Relaxed crystal structures

LiMg2BiTe (R3m), relaxed in r2SCAN+rVV10:
{"group": "R3m", "cell": {"a": 4.684, "c": 22.842}, "sites": [["Bi", "3a", 0, 0, 0], ["Te", "3a", 0, 0, 0.4996], ["Mg", "3a", 0, 0, 0.1268], ["Mg", "3a", 0, 0, 0.6237], ["Li", "3a", 0, 0, 0.3732]]}

Li3MgBiTe (R3m), relaxed in r2SCAN+rVV10:
{"group": "R3m", "cell": {"a": 4.698, "c": 22.973}, "sites": [["Bi", "3a", 0, 0, 0], ["Te", "3a", 0, 0, 0.4999], ["Li", "3a", 0, 0, 0.1247], ["Mg", "3a", 0, 0, 0.6256], ["Li", "3a", 0, 0, 0.3757], ["Li", "3a", 0, 0, 0.8737]]}

LiMg2BiTe (I212121), relaxed in r2SCAN+rVV10:
{"group": "I2_12_12_1", "cell": {"a": 6.607, "b": 6.579, "c": 13.377}, "sites": [["Bi", "4c", 0, 0.25, 0.1233], ["Te", "4c", 0, 0.25, 0.6275], ["Mg", "4a", 0.7571, 0, 0.25], ["Mg", "4b", 0.25, 0.0053, 0], ["Li", "4a", 0.2392, 0, 0.25]]}

LiMg3BiTe2 (Pmn21), relaxed in r2SCAN+rVV10:
{"group": "Pmn2_1", "cell": {"a": 4.641, "b": 13.819, "c": 6.584}, "sites": [["Bi", "2a", 0, 0.9128, 0], ["Te", "2a", 0, 0.2562, 0.9876], ["Te", "2a", 0, 0.5788, 0.9857], ["Li", "2a", 0, 0.0801, 0.7469], ["Mg", "2a", 0, 0.0891, 0.2451], ["Mg", "2a", 0, 0.4184, 0.2453], ["Mg", "2a", 0, 0.7413, 0.2399]]}

Li2Mg3BiSbTe (P3m1), relaxed in r2SCAN+rVV10:
{"group": "P3m1", "cell": {"a": 4.683, "c": 11.414}, "sites": [["Sb", "1a", 0, 0, 0], ["Bi", "1c", "2/3", "1/3", 0.3423], ["Te", "1b", "1/3", "2/3", 0.6711], ["Mg", "1a", 0, 0, 0.2483], ["Mg", "1c", "2/3", "1/3", 0.5957], ["Mg", "1b", "1/3", "2/3", 0.9219], ["Li", "1c", "2/3", "1/3", 0.081], ["Li", "1b", "1/3", "2/3", 0.4195]]}

Li2Mg4BiSbTe2 (Cm), relaxed in r2SCAN+rVV10:
{"group": "Cm", "cell": {"a": 15.408, "b": 4.654, "c": 8.06, "beta": 100.04}, "sites": [["Bi", "2a", 0, 0, 0], ["Sb", "2a", 0.5028, 0, 0.5], ["Te", "2a", 0.7508, 0, 0.2507], ["Te", "2a", 0.2502, 0, 0.7486], ["Mg", "2a", 0.1907, 0, 0.063], ["Mg", "2a", 0.6896, 0, 0.5627], ["Mg", "2a", 0.9376, 0, 0.3173], ["Mg", "2a", 0.4371, 0, 0.8067], ["Li", "2a", 0.5596, 0, 0.1879], ["Li", "2a", 0.0601, 0, 0.6845]]}

Sr4Bi2Te (I-42d), relaxed in optB86b-vdW:
{"group": "I-42d", "cell": {"a": 10.033, "c": 10.019}, "sites": [["Te", "4a", 0, 0, 0], ["Bi", "8d", 0.3696, 0.25, 0.125], ["Sr", "16e", 0.0733, 0.3227, 0.9436]]}

Ba4BiSbTe (I212121), relaxed in optB86b-vdW:
{"group": "I2_12_12_1", "cell": {"a": 10.46, "b": 10.456, "c": 10.415}, "sites": [["Bi", "4a", 0.3713, 0, 0.25], ["Sb", "4b", 0.25, 0.3784, 0], ["Te", "4c", 0, 0.25, 0.3754], ["Ba", "8d", 0.0718, 0.0741, 0.0687], ["Ba", "8d", 0.3215, 0.3247, 0.318]]}

Ba2Sr2BiSbTe (I212121), relaxed in r2SCAN+rVV10:
{"group": "I2_12_12_1", "cell": {"a": 10.223, "b": 10.305, "c": 10.224}, "sites": [["Bi", "4a", 0.3623, 0, 0.25], ["Sb", "4b", 0.25, 0.3723, 0], ["Te", "4c", 0, 0.25, 0.3681], ["Sr", "8d", 0.072, 0.0742, 0.0667], ["Ba", "8d", 0.3235, 0.3259, 0.3195]]}

Ca4BiSbTe (I212121), relaxed in optB86b-vdW:
{"group": "I2_12_12_1", "cell": {"a": 9.456, "b": 9.473, "c": 9.459}, "sites": [["Bi", "4a", 0.3689, 0, 0.25], ["Sb", "4b", 0.25, 0.3811, 0], ["Te", "4c", 0, 0.25, 0.3749], ["Ca", "8d", 0.0735, 0.0766, 0.069], ["Ca", "8d", 0.3238, 0.3268, 0.3183]]}

Ba2Sr2BiSbTe (P212121), relaxed in optB86b-vdW:
{"group": "P2_12_12_1", "cell": {"a": 10.235, "b": 10.229, "c": 10.212}, "sites": [["Bi", "4a", 0.3701, -0.008, 0.2449], ["Sb", "4a", 0.2444, 0.3803, -0.0006], ["Te", "4a", -0.0058, 0.2452, 0.3734], ["Ba", "4a", 0.0694, 0.0736, 0.0677], ["Sr", "4a", 0.5736, 0.5737, 0.568], ["Ba", "4a", 0.3209, 0.3201, 0.3197], ["Sr", "4a", 0.8208, 0.8287, 0.8136]]}

Ba2Sr2BiSbTe (P212121), relaxed in r2SCAN+rVV10:
{"group": "P2_12_12_1", "cell": {"a": 10.278, "b": 10.267, "c": 10.26}, "sites": [["Bi", "4a", 0.3698, -0.0081, 0.245], ["Sb", "4a", 0.2444, 0.3809, 0.0001], ["Te", "4a", -0.0058, 0.2452, 0.3727], ["Ba", "4a", 0.0696, 0.0735, 0.0675], ["Sr", "4a", 0.5733, 0.573, 0.5672], ["Ba", "4a", 0.3213, 0.3198, 0.3201], ["Sr", "4a", 0.8198, 0.8283, 0.8121]]}

Ba2Sr2BiSbTe (Pmc21), relaxed in r2SCAN+rVV10:
{"group": "Pmc2_1", "cell": {"a": 5.003, "b": 13.89, "c": 8.679}, "sites": [["Te", "2a", 0, 0.7486, 0], ["Bi", "2b", 0.5, 0.0596, 0.1001], ["Sb", "2b", 0.5, 0.4435, 0.9022], ["Ba", "2b", 0.5, 0.7976, 0.2599], ["Ba", "2b", 0.5, 0.6962, 0.7422], ["Sr", "2a", 0, 0.0351, 0.3692], ["Sr", "2a", 0, 0.4664, 0.6341]]}
